Relaxed structures: amorphous Al59Ti29Hf12 oxide

A learned potential made each cell by melting and quenching, and DFT then relaxed it at 0 K.

A cell of the glass, with its volume free (Al22Hf4O63Ti11), relaxed in r2SCAN+rVV10:
100
Lattice="10.2856 0 0 0 10.2856 0 0 0 10.2856" pbc="T T T"
Ti 3.831 1.977 0.142
O 9.263 8.729 0.069
O 0.858 1.041 0.281
O 8.396 5.905 0.348
O 2.787 6.289 0.455
Al 7.891 9.689 0.668
O 3.29 0.274 0.919
O 8.194 1.169 0.921
O 5.754 5.962 0.962
O 6.383 8.655 0.986
Al 4.117 5.299 1.058
Al 4.524 9.284 1.091
O 9.004 3.757 1.449
Al 7.171 4.903 1.426
Ti 1.888 7.553 1.639
O 2.882 2.539 1.838
Al 1.77 0.857 1.89
O 1.28 4.716 1.978
O 0.048 7.128 2.039
O 0.901 9.411 2.016
Al 9.052 2.091 2.112
O 3.673 8.069 2.126
Ti 9.839 5.333 2.269
O 6.273 3.71 2.447
O 8.244 9.198 2.463
O 5.273 10.125 2.607
O 0.353 1.756 2.734
O 3.811 5.189 2.836
O 7.948 5.79 2.823
Al 6.54 8.861 2.9
Ti 2.437 3.852 2.978
Al 9.82 8.706 3.08
O 7.979 1.773 3.532
Al 3.939 6.927 3.579
O 2.117 7.128 3.583
O 2.482 0.657 3.654
O 5.695 7.475 3.663
Al 4.211 0.436 3.873
Ti 6.508 2.866 3.927
O 9.978 4.822 3.982
O 4.875 2.029 4.426
O 9.685 7.499 4.526
O 9.776 10.107 4.501
O 1.726 3.27 4.603
Hf 0.851 1.375 4.715
O 6.83 9.438 4.661
Hf 8.296 5.902 4.773
Al 1.111 7.177 4.994
Ti 8.026 0.433 5.054
O 7.047 4.18 5.13
O 4.112 9.382 5.072
O 4.129 6.727 5.481
Ti 5.517 8.099 5.564
O 9.663 2.403 5.745
Al 0.543 4.199 5.687
O 1.6 5.69 5.765
O 6.961 1.743 5.906
O 1.413 8.656 5.876
O 7.002 6.812 6.088
O 9.273 4.924 6.24
Ti 4.956 2.47 6.431
O 4.002 3.996 6.429
Al 3.223 5.563 6.507
O 1.477 0.795 6.589
Ti 2.965 9.815 6.582
Hf 8.116 3.288 6.831
O 8.426 9.912 6.753
O 4.119 1.022 6.882
Ti 10.228 9.251 6.965
O 5.794 8.868 7.138
O 1.113 3.671 7.358
Al 6.98 6.281 7.732
O 6.126 3.068 7.844
O 9.682 7.815 7.769
O 3.015 8.711 7.877
Al 7.261 9.296 7.953
O 7.945 4.914 8.194
O 2.688 5.968 8.181
O 0.271 10.162 8.522
Hf 0.91 1.886 8.598
O 8.777 2.485 8.679
Al 1.347 4.871 8.666
O 5.551 5.898 8.663
O 2.831 1.977 8.944
O 7.383 7.641 8.856
Al 5.695 4.178 9.174
O 10.278 5.83 9.208
Al 2.96 7.483 9.213
O 7.338 0.057 9.285
Al 9.169 7.194 9.459
Ti 9.082 4.295 9.714
Al 7.276 1.821 9.771
O 0.602 3.607 9.758
O 4.466 8.192 9.878
O 5.509 1.586 10.131
Al 5.947 7.275 10.055
O 1.65 8.297 10.131
O 7.077 3.691 10.228
O 4.269 3.949 10.227
Al 0.51 9.622 10.262

A cell of the glass, with its volume free (Al22Hf5O65Ti11), relaxed in r2SCAN+rVV10:
103
Lattice="10.474 0 0 0 10.474 0 0 0 10.474" pbc="T T T"
Al 7.752 5.528 0.042
Al 7.152 2.594 0.171
O 0.752 2.952 0.188
O 1.04 6.264 0.172
O 5.49 7.9 0.398
O 8.435 3.867 0.549
O 2.01 9.361 0.458
O 4.907 0.148 0.618
Al 0.409 10.34 0.849
O 6.233 5.446 0.919
O 3.282 6.796 1.175
Al 3.232 0.622 1.278
O 9.637 1.057 1.448
O 2.717 4.294 1.395
O 7.556 9.371 1.437
O 10.224 8.841 1.488
O 8.645 6.215 1.595
Ti 5.753 9.281 1.578
O 1.534 0.953 1.772
O 6.863 1.85 1.772
Al 2.536 8.333 1.76
Ti 1.627 5.609 1.883
Ti 5.075 6.334 1.884
Ti 8.749 8.057 1.875
Ti 0.426 2.491 2.053
O 3.953 2.074 2.245
O 0.169 4.498 2.188
O 3.545 9.605 2.481
Al 8.342 1.312 2.578
Al 8.866 4.688 2.649
O 1.515 7.455 2.884
Al 3.283 3.7 3.017
O 5.399 7.854 2.959
O 9.129 2.859 3.117
O 4.768 4.995 3.12
Ti 5.366 1.628 3.322
O 5.91 10.348 3.273
O 1.518 2.824 3.525
O 2.258 5.131 3.732
O 7.448 5.075 3.697
O 8.724 8.126 3.743
O 8.545 0.451 4.128
O 9.772 5.484 4.209
Ti 4.478 9.51 4.29
O 6.653 2.484 4.355
O 4.231 3.132 4.481
Ti 0.743 4.35 4.489
Al 1.408 7.794 4.579
O 4.311 0.729 4.847
Hf 5.898 4.411 4.831
Hf 8.248 6.583 5.033
O 2.802 8.879 4.98
Al 9.091 9.454 4.967
O 0.38 9.199 5.077
O 6.259 6.355 5.437
Hf 8.32 2.066 5.514
O 10.062 3.18 5.61
O 1.107 6.467 5.701
O 1.948 1.302 5.912
Al 1.743 10.038 5.895
O 5.377 9.064 5.966
O 1.946 3.859 6.101
O 8.279 8.472 6.185
Hf 3.626 2.443 6.305
O 7.601 3.808 6.305
O 9.844 0.809 6.514
O 3.766 6.592 6.518
Al 5.319 7.347 6.491
Al 0.612 2.205 6.607
O 4.984 4.057 6.758
Ti 2.3 5.626 6.754
O 7.349 0.83 6.86
O 8.55 6.242 6.999
Al 5.84 10.409 7.103
O 4.699 1.256 7.479
O 2.097 9.808 7.56
Al 8.146 4.706 7.704
O 6.14 7.417 8.046
Al 8.022 7.714 7.985
O 0.505 2.332 8.346
O 3.205 3.166 8.321
Hf 9.046 0.369 8.359
O 1.672 5.639 8.441
O 0.333 7.842 8.466
Ti 5.03 4.031 8.657
O 9.652 4.578 8.682
O 8.072 9.288 8.743
O 5.33 9.838 8.721
O 6.903 4.639 8.954
Ti 1.553 9 9.01
O 3.247 7.867 9.15
Al 10.416 6.232 9.154
Al 5.017 8.185 9.221
Al 4.681 0.931 9.389
Al 1.962 2.478 9.388
O 4.213 5.353 9.448
O 8.407 1.946 9.454
O 8.626 6.75 9.517
O 0.171 10.372 9.551
O 5.617 2.464 9.74
Al 9.756 3.144 9.69
Al 2.75 6.278 9.825
O 3.008 1.223 10.013

A cell of the glass, with its volume free (Al22Hf4O63Ti11), relaxed in r2SCAN+rVV10:
100
Lattice="10.368 0 0 0 10.368 0 0 0 10.368" pbc="T T T"
Hf 2.093 2.381 0.375
O 8.145 3 0.433
O 4.203 1.878 0.602
O 2.245 8.92 0.603
O 2.196 5.575 0.886
Al 3.934 8.272 0.916
Al 5.425 0.462 0.955
O 7.054 9.836 1.028
O 7.111 5.446 1.09
O 9.763 5.485 1.238
O 1.018 0.916 1.353
O 4.748 4.598 1.391
Al 8.54 4.254 1.626
Al 8.413 8.859 1.575
O 4.746 9.47 2.016
Al 4.49 2.942 2.092
Ti 1.383 9.526 2.117
O 5.787 1.703 2.3
O 2.663 2.942 2.331
O 9.835 9.628 2.279
O 3.769 7.223 2.394
Al 2.269 6.31 2.512
O 0.965 7.528 2.588
Ti 9.852 1.3 2.734
O 9.793 3.199 2.673
O 8.214 7.534 2.687
Hf 5.992 5.374 2.882
O 7.773 4.498 3.294
O 8.244 1.028 3.452
O 2.59 9.4 3.466
O 4.946 3.819 3.637
Ti 9.75 7.425 3.593
Al 6.556 1.207 3.748
Ti 4.447 8.686 3.652
O 2.349 5.25 3.918
O 0.634 0.956 4.033
Al 2.181 3.418 3.957
O 5.709 7.043 3.99
Al 9.366 4.125 4.21
O 5.667 10.114 4.204
O 9.951 5.83 4.382
O 9.722 8.793 4.855
O 3.228 2.476 5.046
O 0.771 3.678 5.011
Al 0.623 10.046 5.235
O 6.171 2.118 5.276
Al 4.85 3.354 5.377
O 8.801 3.215 5.628
O 4.337 8.568 5.615
Ti 1.536 5.691 5.717
O 5.533 4.999 5.802
O 1.543 7.51 5.755
O 7.07 8.488 5.833
Ti 6.266 6.841 5.86
O 2.186 10.177 6.034
O 7.925 6.12 6.268
Al 8.617 9.298 6.262
Hf 5.696 10.136 6.255
O 7.592 0.462 6.399
Al 7.595 2.247 6.447
Al 2.781 8.556 6.441
Al 2.739 1.478 6.459
O 9.972 0.059 6.581
Al 10.351 3.241 6.641
O 2.909 5.503 6.773
O 0.14 5.025 7.014
O 4.268 3.369 7.147
O 4.301 0.915 7.2
O 1.214 2.041 7.185
Al 4.586 5.138 7.365
O 5.287 6.847 7.496
Ti 9.166 6.209 7.56
O 9.088 8.158 7.637
O 9.284 2.418 7.936
O 6.706 2.708 7.94
Al 10.346 0.874 8.059
O 3.208 8.575 8.122
O 6.106 9.362 8.088
Hf 4.624 2.283 8.816
Al 4.904 8.11 8.784
O 8.249 5.404 8.894
O 0.823 9.815 8.884
O 8.698 0.391 9.082
O 5.31 4.831 9.082
O 0.323 6.73 9.08
Al 10.142 8.405 9.083
O 2.715 1.163 9.202
Ti 7.885 2.135 9.283
Al 2.625 9.764 9.341
Ti 7.309 9.554 9.533
O 3.207 3.726 9.591
O 6.576 7.687 9.72
O 6.268 1.1 9.754
Ti 6.73 5.891 9.751
O 4.466 9.51 10.026
O 0.587 3.537 10.071
O 4.196 6.937 10.103
Ti 0.569 5.318 10.334
O 8.909 8.536 10.301
Al 3.851 5.19 10.359

A cell of the glass, with its volume free (Al22Hf5O63Ti10), relaxed in r2SCAN+rVV10:
100
Lattice="10.2992 0 0 0 10.2992 0 0 0 10.2992" pbc="T T T"
O 7.43 0.002 0.092
O 9.066 1.984 0.104
O 6.789 5.781 0.372
Al 5.145 6.621 0.412
Ti 0.295 3.091 0.638
Al 3.024 5.065 0.713
Ti 7.346 1.538 0.944
O 3.213 6.893 0.857
O 5.273 1.808 0.985
O 1.296 1.715 1.262
O 9.359 6.586 1.255
O 9.671 9.312 1.288
Ti 8.022 4.94 1.467
O 2.102 9.037 1.704
Ti 0.815 0.076 1.87
O 7.286 3.328 2.041
O 9.829 3.942 2.041
O 3.627 4.04 2.049
O 5.288 7.455 1.974
Al 3.577 8.067 2.35
Al 9.304 7.954 2.383
O 8.309 0.949 2.485
Al 4.802 2.656 2.518
O 1.456 5.33 3.034
O 7.65 5.784 2.987
O 7.762 8.497 3.026
Al 6.585 7.192 3.117
O 6.079 1.445 3.384
O 3.56 1.717 3.439
O 0.658 0.414 3.612
Al 2.744 4.23 3.566
O 4.054 9.328 3.553
Al 0.115 4.243 3.713
O 2.851 7.266 3.728
O 0.173 7.999 3.747
O 5.488 3.822 3.789
Ti 7.681 0.076 3.965
Ti 7.192 3.066 4.023
Al 4.856 0.439 4.174
O 1.463 3.148 4.175
Al 1.257 6.639 4.233
O 9.093 3.381 4.501
O 5.77 6.8 4.617
O 6.221 9.608 4.802
Al 0.308 9.401 4.923
Hf 2.173 1.442 4.975
O 3.568 4.799 5.002
O 10.23 5.599 4.973
Al 3.265 8.449 4.986
Al 5.398 5.084 5.161
O 7.626 1.625 5.251
O 2.016 9.643 5.303
O 8.889 9.72 5.252
O 7.046 4.475 5.479
O 4.15 0.976 5.706
Al 6.224 8.091 5.798
Al 9.136 2.27 5.891
O 2.155 6.932 5.969
O 8.025 7.37 6.03
O 0.25 1.222 6.065
Hf 8.646 5.438 6.256
O 4.47 8.401 6.271
Al 3.255 5.586 6.536
O 0.205 8.513 6.827
O 2.322 2.468 6.887
O 4.963 5.693 6.911
Al 8.669 8.976 6.901
O 5.156 3.197 7.223
O 8.901 3.421 7.207
Ti 4.088 1.795 7.358
O 6.755 8.789 7.438
Ti 1.179 7.093 7.626
O 2.785 0.08 7.785
O 2.18 5.098 7.787
O 9.961 6.049 7.779
Hf 0.918 0.704 7.953
O 7.371 5.791 8.091
O 9.164 10.296 8.124
Hf 4.47 9.126 8.162
O 5.186 0.708 8.509
O 2.797 7.883 8.453
Al 2.03 3.504 8.559
Hf 5.85 4.494 8.572
Al 7.013 7.452 8.612
O 0.519 2.522 8.828
Al 8.742 3.068 8.938
O 3.34 2.405 9.206
O 5.448 7.689 9.345
O 8.558 7.974 9.289
O 7.012 3.069 9.351
O 0.86 7.152 9.642
Ti 9.546 6.356 9.699
O 0.819 9.838 9.712
O 9.229 4.514 9.942
O 4.459 5.084 9.935
Al 9.043 9.681 9.859
Al 4.287 1.137 10.016
Ti 2.17 8.569 10.118
O 3.699 9.723 10.155
O 1.672 4.258 10.271

A cell of the glass, with its volume free (Al22Hf4O63Ti11), relaxed in r2SCAN+rVV10:
100
Lattice="10.3222 0 0 0 10.3222 0 0 0 10.3222" pbc="T T T"
O 9.631 2.046 0.119
O 4.937 2.706 0.278
O 4.132 8.306 0.265
Ti 10.1 0.43 0.553
O 5.484 5.747 0.715
Ti 3.393 2.008 0.786
O 10.181 6.529 0.793
O 6.113 0.419 0.853
O 2.585 5.825 0.851
Al 8.543 7.385 1.002
O 8.496 10.236 1.28
O 0.562 3.946 1.371
O 6.89 8.288 1.409
Al 9.43 4.978 1.486
O 7.445 3.212 1.638
O 7.822 5.825 1.604
O 1.054 0.682 1.802
Hf 4.996 9.117 1.867
Ti 6.9 1.668 2.213
O 3.224 3.402 2.195
Ti 2.018 4.828 2.162
O 3.6 0.217 2.295
Al 6.185 6.305 2.381
O 9.285 8.156 2.441
O 1.66 8.228 2.476
O 4.791 7.363 2.933
Ti 1.987 9.907 2.948
Ti 8.008 9.412 3.054
Al 0.308 7.314 3.197
O 5.541 2.143 3.25
O 10.253 5.518 3.259
O 8.253 1.146 3.391
Al 4.5 3.504 3.429
O 5.612 4.92 3.547
O 6.178 9.804 3.484
O 2.663 5.612 3.803
O 7.248 7.183 3.855
Al 3.828 6.881 4.366
O 8.138 3.994 4.642
O 1.331 10.265 4.614
O 8.623 9.342 4.699
O 3.431 3.284 4.808
O 3.288 8.495 4.802
Al 9.803 4.772 4.932
O 0.373 7.871 4.874
Al 6.562 4.667 5.054
Al 5.873 10.261 5.168
Hf 8.535 2.003 5.292
O 0.132 3.158 5.337
O 4.233 0.566 5.422
Ti 7.597 7.485 5.549
Al 2.672 4.749 5.571
Al 10.215 9.538 5.608
O 6.835 1.175 5.818
O 1.077 5.489 5.916
O 9.046 6.153 5.872
O 3.957 5.958 5.963
Ti 2.715 9.711 6.002
O 5.589 3.641 6.13
O 6.513 6.094 6.134
O 6.189 8.772 6.145
O 9.914 0.857 6.272
Ti 3.896 2.186 6.344
Ti 0.263 6.972 6.549
Al 0.826 2.215 6.708
O 2.308 1.188 6.767
O 9.033 8.496 6.843
O 2.509 3.564 7.01
O 1.173 8.978 6.97
O 8.177 2.775 7.175
Al 5.201 5.648 7.436
Al 6.465 2.977 7.58
O 3.792 9.272 7.556
Al 5.482 8.723 7.775
O 4.924 1.986 7.898
O 0.134 2.538 8.289
O 6.412 4.594 8.383
O 5.298 7.141 8.446
O 0.071 7.117 8.463
Ti 9.652 8.843 8.513
Al 8.768 1.948 8.668
Al 2.622 4.043 8.704
O 3.967 5.092 8.739
O 6.157 9.886 8.888
O 8.757 0.167 9.047
O 1.12 4.833 9.097
O 2.509 7.244 9.172
O 7.038 2.246 9.292
Hf 2.758 9.193 9.268
Al 5.465 1.195 9.506
O 8.382 8.182 9.746
O 0.793 9.574 9.701
Al 1.094 6.406 9.823
O 3.73 0.545 9.939
O 2.251 2.792 9.948
Al 0.265 3.479 9.876
Al 4.162 6.516 9.921
O 8.898 4.392 10.105
Al 7.383 9.669 10.201
Hf 6.852 4.292 10.318

A cell of the glass, with its volume free (Al22Hf5O65Ti11), relaxed in r2SCAN+rVV10:
103
Lattice="10.5026 0 0 0 10.5026 0 0 0 10.5026" pbc="T T T"
O 6.676 4.786 0.253
O 2.088 8.444 0.282
O 9.447 4.147 0.373
Al 0.962 1.49 0.495
Hf 8.512 8.581 0.476
Al 2.87 5.73 0.647
O 3.901 4.317 0.708
Ti 6.513 6.652 0.694
O 6.582 8.527 0.695
O 7.612 2.356 1.005
O 1.24 5.105 1.082
O 3.859 9.713 1.233
O 2.52 1.632 1.392
O 5.05 1.944 1.552
Al 3.639 2.921 1.707
O 8.32 6.78 1.796
Ti 9.254 2.734 1.875
O 3.271 6.778 1.975
Ti 2.444 8.571 2.119
O 9.034 9.632 2.087
Al 4.731 0.327 2.222
O 0.315 1.869 2.217
Hf 10.203 5.984 2.173
Al 6.612 2.069 2.435
O 0.67 7.867 2.385
O 5.989 6.682 2.601
O 6.418 0.273 2.667
O 1.53 10.096 2.933
O 9.402 4.219 3.041
Al 1.92 1.45 3.112
Al 10.414 9.339 3.119
O 8.246 2.065 3.339
O 2.822 3.246 3.274
Al 4.432 6.949 3.311
O 5.968 3.416 3.462
O 3.683 0.713 3.6
Al 7.598 6.917 3.554
O 1.093 5.633 3.724
O 3.598 8.485 3.727
Ti 7.748 10.163 3.917
O 9.399 6.88 4.006
Al 2.535 4.762 4.114
O 7.225 8.5 4.224
O 4.136 5.533 4.325
O 9.693 10.134 4.491
Ti 8.719 3.328 4.805
O 7.091 5.63 4.771
O 1.537 1.41 4.918
Ti 5.673 4.307 4.901
Ti 3.046 10.063 4.936
Al 0 6.029 5.065
O 7.042 0.603 5.211
O 9.407 2.009 5.736
O 2.088 4.185 5.686
O 1.408 9.443 5.673
Al 2.767 2.474 5.763
O 9.456 4.811 5.756
Al 10.489 0.477 5.901
O 4.527 3.215 5.981
O 7.223 3.41 5.958
O 3.623 0.831 6.23
O 1.081 6.563 6.32
O 3.9 8.95 6.266
Al 7.658 1.397 6.661
Ti 7.791 5.525 6.676
Ti 2.061 8.052 6.762
O 8.825 10.343 6.964
O 6.084 5.924 7.116
O 3.372 6.672 7.225
O 8.7 7.15 7.345
O 5.933 1.185 7.422
O 2.508 2.786 7.515
Ti 4.722 10.279 7.475
O 0.504 0.899 7.642
Hf 2.192 4.997 7.609
O 6.309 8.873 7.62
Al 8.104 8.873 7.676
Ti 4.596 2.6 7.849
Hf 5.052 7.301 8.148
O 1.207 8.44 8.231
O 8.289 1.927 8.275
O 8.227 4.763 8.33
O 4.013 4.404 8.456
Al 1.891 1.528 8.593
O 0.263 5.157 8.583
Al 9.506 0.647 8.699
O 3.772 1.043 8.736
O 4.052 9.042 8.845
Al 9.164 6.208 8.932
O 5.857 3.065 9.166
O 8.816 9.524 9.233
O 2.314 6.121 9.54
Hf 7.831 3.255 9.715
O 7.721 6.969 9.724
Al 1.198 7.482 9.665
O 1.408 2.849 9.817
O 1.675 0.283 9.888
Al 5.111 4.557 9.891
O 4.956 6.437 9.985
Al 0.545 4.317 10.129
Al 3.11 9.805 10.126
O 9.793 1.408 10.344
O 10.109 7.102 10.293
